Relaxed structures: Mg(0001) on SrHfO3(001) (orthorhombic perovskite structure)

The metal film is strained to fit the substrate, and the learned potential PET-MAD placed it. DFT then relaxed the substrate's upper half and the film's two nearest planes, with the rest of the film rigid.

The interface (16 Hf, 44 Mg, 48 O and 16 Sr atoms), relaxed in r2SCAN+rVV10:
124
Lattice="0 8.1393 0 -11.5621 0 0 0 0 31.3461" pbc="T T F"
O -7.68 4.115 5.5
O -1.899 4.115 5.5
O -7.68 8.093 5.5
O -1.899 8.093 5.5
O -11.361 2.034 6.038
O -5.58 2.034 6.038
Sr -8.813 2.035 6.189
Sr -3.032 2.035 6.189
Sr -8.831 6.104 6.349
Sr -3.05 6.104 6.349
Hf -6.023 0.048 6.476
Hf -0.241 0.048 6.476
Hf -6.023 4.021 6.476
Hf -0.242 4.021 6.476
O -11.417 6.104 6.472
O -5.636 6.104 6.472
O -9.907 0.17 7.608
O -4.126 0.17 7.608
O -9.907 3.899 7.608
O -4.126 3.899 7.608
O -6.919 0.25 8.194
O -1.138 0.25 8.194
O -6.919 3.819 8.194
O -1.138 3.819 8.194
O -8.516 6.104 8.876
O -2.735 6.104 8.876
Sr -11.401 2.034 9.342
Sr -5.62 2.034 9.342
Hf -8.727 4.086 9.261
Hf -2.946 4.086 9.261
Sr -5.932 6.104 9.323
Sr -0.151 6.104 9.323
Hf -8.727 8.123 9.261
Hf -2.946 8.123 9.261
O -8.773 2.035 9.633
O -2.991 2.035 9.633
O -10.305 4.371 10.546
O -4.524 4.371 10.546
O -10.305 7.838 10.546
O -4.524 7.838 10.546
O -1.653 4.338 10.944
O -1.65 7.872 10.944
O -7.441 4.325 10.965
O -7.441 7.874 10.962
O -5.864 2.029 11.806
O -0.06 2.03 11.825
Sr -2.755 2.008 12.129
Sr -8.815 6.111 12.125
Sr -3.083 6.102 12.101
Sr -8.526 2.025 12.17
Hf -5.82 4.058 12.216
Hf -0.033 4.081 12.165
Hf -5.821 8.137 12.225
Hf -0.032 8.122 12.178
O -11.427 6.101 12.517
O -5.707 6.095 12.575
O -4.054 0.251 13.313
O -4.068 3.756 13.347
O -9.89 3.792 13.395
O -9.907 0.302 13.451
O -1.196 0.201 13.846
O -7.013 0.311 13.894
O -7.01 3.781 13.901
O -1.169 3.816 13.85
O -8.523 6.125 14.626
O -2.742 6.061 14.595
Sr -11.489 2.013 14.952
Hf -2.946 4.026 14.99
Hf -8.778 4.122 15.023
Sr -0.184 6.126 14.987
Hf -2.998 8.072 14.999
Hf -8.75 0.009 15.087
Sr -5.912 6.047 15.117
Sr -5.691 2.026 15.273
O -2.814 1.969 15.438
O -8.868 2.08 15.522
O -4.657 7.9 16.037
O -4.52 4.258 16.139
O -10.352 4.49 16.299
O -10.272 7.653 16.319
Mg -2.377 1.703 17.624
Mg -8.652 2.489 17.649
Mg -9.74 5.991 17.589
Mg -0.241 3.854 17.817
Mg -10.95 0.542 17.968
Mg -3.776 4.454 17.991
Mg -4.58 7.567 17.999
Mg -1.659 6.721 18.148
Mg -6.957 4.921 18.208
Mg -7.522 7.91 18.237
Mg -5.746 2.168 18.576
Mg -9.133 1.031 20.541
Mg -0.725 1.77 20.537
Mg -10.148 3.971 20.488
Mg -11.242 6.913 20.524
Mg -3.774 2.514 20.641
Mg -1.774 4.728 20.597
Mg -4.985 5.484 20.56
Mg -8.163 6.228 20.687
Mg -2.854 7.716 20.691
Mg -5.98 0.266 20.783
Mg -7.119 3.288 20.814
Mg -10.921 0.632 23.217
Mg -2.512 1.371 23.217
Mg -5.665 2.111 23.217
Mg -8.818 2.851 23.217
Mg -0.41 3.591 23.217
Mg -3.563 4.331 23.217
Mg -6.716 5.071 23.217
Mg -9.869 5.811 23.217
Mg -1.461 6.551 23.217
Mg -4.614 7.291 23.217
Mg -7.767 8.031 23.217
Mg -6.015 0.385 25.779
Mg -9.169 1.125 25.779
Mg -0.76 1.865 25.779
Mg -3.913 2.605 25.779
Mg -7.066 3.345 25.779
Mg -10.22 4.085 25.779
Mg -1.811 4.824 25.779
Mg -4.964 5.564 25.779
Mg -8.118 6.304 25.779
Mg -11.271 7.044 25.779
Mg -2.862 7.784 25.779

The substrate's slab alone (16 Hf, 48 O and 16 Sr atoms), relaxed in r2SCAN+rVV10:
80
Lattice="0 8.1393 0 -11.5621 0 0 0 0 31.3461" pbc="T T F"
O -7.68 4.115 5.5
O -1.899 4.115 5.5
O -7.68 8.093 5.5
O -1.899 8.093 5.5
O -11.361 2.034 6.038
O -5.58 2.034 6.038
Sr -8.813 2.035 6.189
Sr -3.032 2.035 6.189
Sr -8.831 6.104 6.349
Sr -3.05 6.104 6.349
Hf -6.023 0.048 6.476
Hf -0.241 0.048 6.476
Hf -6.023 4.021 6.476
Hf -0.242 4.021 6.476
O -11.417 6.104 6.472
O -5.636 6.104 6.472
O -9.907 0.17 7.608
O -4.126 0.17 7.608
O -9.907 3.899 7.608
O -4.126 3.899 7.608
O -6.919 0.25 8.194
O -1.138 0.25 8.194
O -6.919 3.819 8.194
O -1.138 3.819 8.194
O -8.516 6.104 8.876
O -2.735 6.104 8.876
Sr -11.401 2.034 9.342
Sr -5.62 2.034 9.342
Hf -8.727 4.086 9.261
Hf -2.946 4.086 9.261
Sr -5.932 6.104 9.323
Sr -0.151 6.104 9.323
Hf -8.727 8.123 9.261
Hf -2.946 8.123 9.261
O -8.773 2.035 9.633
O -2.991 2.035 9.633
O -10.305 4.371 10.546
O -4.524 4.371 10.546
O -10.305 7.838 10.546
O -4.524 7.838 10.546
O -7.424 4.354 10.942
O -1.643 4.354 10.942
O -7.424 7.855 10.942
O -1.643 7.855 10.942
O -5.87 2.035 11.835
O -0.089 2.035 11.835
Sr -8.508 2.035 12.122
Sr -2.727 2.035 12.122
Sr -8.823 6.104 12.148
Sr -3.042 6.104 12.148
Hf -5.833 4.083 12.213
Hf -0.052 4.083 12.213
Hf -5.833 8.126 12.213
Hf -0.052 8.126 12.213
O -11.408 6.104 12.589
O -5.627 6.104 12.589
O -9.801 0.246 13.274
O -4.02 0.246 13.274
O -9.801 3.824 13.274
O -4.02 3.824 13.274
O -7.003 0.173 13.871
O -1.222 0.173 13.871
O -7.003 3.896 13.871
O -1.222 3.896 13.871
Hf -8.906 0.048 14.992
Hf -3.125 0.048 14.992
Hf -8.906 4.021 14.993
Hf -3.125 4.021 14.993
O -8.52 6.104 14.992
O -2.739 6.104 14.992
Sr -5.933 6.104 15.121
Sr -0.152 6.104 15.121
Sr -5.918 2.035 15.298
Sr -0.137 2.035 15.298
O -8.467 2.035 15.433
O -2.686 2.035 15.433
O -10.561 4.117 15.972
O -4.779 4.117 15.972
O -10.561 8.092 15.972
O -4.78 8.092 15.972

The strained film alone (44 Mg atoms), relaxed in r2SCAN+rVV10:
44
Lattice="0 8.1393 0 -11.5621 0 0 0 0 31.3461" pbc="T T F"
Mg -7.731 0.278 18.08
Mg -10.885 1.018 18.08
Mg -2.476 1.758 18.08
Mg -5.629 2.498 18.08
Mg -8.783 3.238 18.08
Mg -0.374 3.977 18.08
Mg -3.527 4.717 18.08
Mg -6.68 5.457 18.08
Mg -9.834 6.197 18.08
Mg -1.425 6.937 18.08
Mg -4.578 7.677 18.08
Mg -5.968 0.657 20.712
Mg -9.121 1.397 20.712
Mg -0.712 2.137 20.712
Mg -3.866 2.877 20.712
Mg -7.019 3.617 20.712
Mg -10.172 4.357 20.712
Mg -1.764 5.097 20.712
Mg -4.917 5.837 20.712
Mg -8.07 6.577 20.712
Mg -11.223 7.317 20.712
Mg -2.815 8.056 20.712
Mg -7.734 0.251 23.337
Mg -10.887 0.991 23.337
Mg -2.478 1.731 23.337
Mg -5.632 2.471 23.337
Mg -8.785 3.211 23.337
Mg -0.376 3.951 23.337
Mg -3.529 4.691 23.337
Mg -6.683 5.431 23.337
Mg -9.836 6.171 23.337
Mg -1.427 6.911 23.337
Mg -4.581 7.651 23.337
Mg -2.829 0.005 25.9
Mg -5.982 0.745 25.9
Mg -9.135 1.485 25.9
Mg -0.726 2.224 25.9
Mg -3.88 2.964 25.9
Mg -7.033 3.704 25.9
Mg -10.186 4.444 25.9
Mg -1.778 5.184 25.9
Mg -4.931 5.924 25.9
Mg -8.084 6.664 25.9
Mg -11.237 7.404 25.9
